Relaxed structures from a DFT study of the aqueous oxidation of the Si-Si bond of SiH2F-SiH3 (a cluster model of silicon) by H2O2; 3 further explicit waters, multistep oxidation

They can include metastable forms and fragments. Learned potentials proposed many of the starting structures.

The reactants' complex (1 F, 13 H, 5 O and 2 Si atoms, singlet), relaxed in B3LYP-D4 in a continuum of water:
21
pbc="F F F"
F 1.294 -3.29 -0.006
Si 1.171 -1.647 0.224
Si 2.619 -0.728 -1.383
O 0.99 0.818 0.819
O 0.628 1.829 -0.14
O -0.989 0.92 2.552
O -1.438 0.694 -1.524
O -2.947 0.264 0.782
H 1.578 -1.495 1.638
H -0.271 -1.41 0.006
H 3.566 0.236 -0.768
H 1.85 -0.033 -2.447
H 3.406 -1.817 -2.023
H -1.181 1.81 2.886
H -1.843 1.281 -2.183
H 0.27 0.898 1.521
H -2.47 0.352 -0.075
H -1.186 -0.104 -2.016
H -3.191 -0.673 0.84
H -1.755 0.689 1.964
H -0.099 1.404 -0.667

The products' complex (1 F, 13 H, 5 O and 2 Si atoms, singlet), relaxed in B3LYP-D4 in a continuum of water:
21
pbc="F F F"
F -3.726 1.295 0.747
Si -2.434 0.781 -0.128
Si -0.337 0.111 2.154
O 1.613 1.568 -1.034
O -1.2 0.793 0.93
O 2.846 -0.698 -0.064
O -0.502 -0.012 -1.765
O 0.723 -2.258 -0.841
H -2.845 -0.566 -0.549
H -2.301 1.822 -1.154
H 1.011 0.718 2.167
H -1.018 0.379 3.444
H -0.234 -1.353 1.947
H 0.805 1.088 -1.343
H 1.299 2.163 -0.337
H 2.956 -0.63 0.896
H 2.464 0.172 -0.341
H -0.131 -0.89 -1.49
H -0.763 -0.112 -2.693
H 0.262 -2.595 -0.058
H 1.511 -1.774 -0.487

An intermediate (1 F, 13 H, 5 O and 2 Si atoms, singlet), relaxed in B3LYP-D4 in a continuum of water:
21
pbc="F F F"
F 3.475 0.13 0.87
Si 2.023 0.775 0.139
Si 0.748 -0.105 1.927
O 0.365 1.452 -0.57
O 0.598 2.186 -1.803
O 0.035 -2.474 -1.19
O -1.288 -0.223 -1.316
O -3.273 -0.325 0.377
H 2.229 0.009 -1.12
H 2.53 2.172 0.169
H 0.936 -1.582 2.008
H 1.246 0.46 3.214
H -0.718 0.147 1.881
H 0.974 -2.265 -1.326
H 0.469 3.108 -1.517
H -0.003 -2.854 -0.297
H -0.811 -1.116 -1.268
H -0.582 0.52 -0.973
H -2.064 -0.253 -0.665
H -3.959 0.34 0.202
H -2.93 -0.104 1.258

An intermediate (1 F, 13 H, 5 O and 2 Si atoms, singlet), relaxed in B3LYP-D4 in a continuum of water:
21
pbc="F F F"
F 0.361 -4.471 -0.52
Si 0.158 -2.83 -0.261
Si -0.688 -2.09 -2.325
O 0.015 -0.509 0.333
O -1.291 0.082 0.21
O -1.097 1.903 2.229
O 1.469 1.285 -0.915
O 0.847 3.312 0.794
H 1.543 -2.429 0.072
H -0.779 -2.844 0.881
H -2.128 -1.738 -2.217
H -0.558 -3.167 -3.344
H 0.053 -0.897 -2.811
H 0.607 0.128 -0.182
H -1.299 0.718 0.972
H -1.903 2.403 2.437
H -0.812 1.524 3.076
H 1.343 2.062 -0.31
H 2.417 1.085 -0.885
H 0.187 2.871 1.376
H 1.556 3.601 1.389
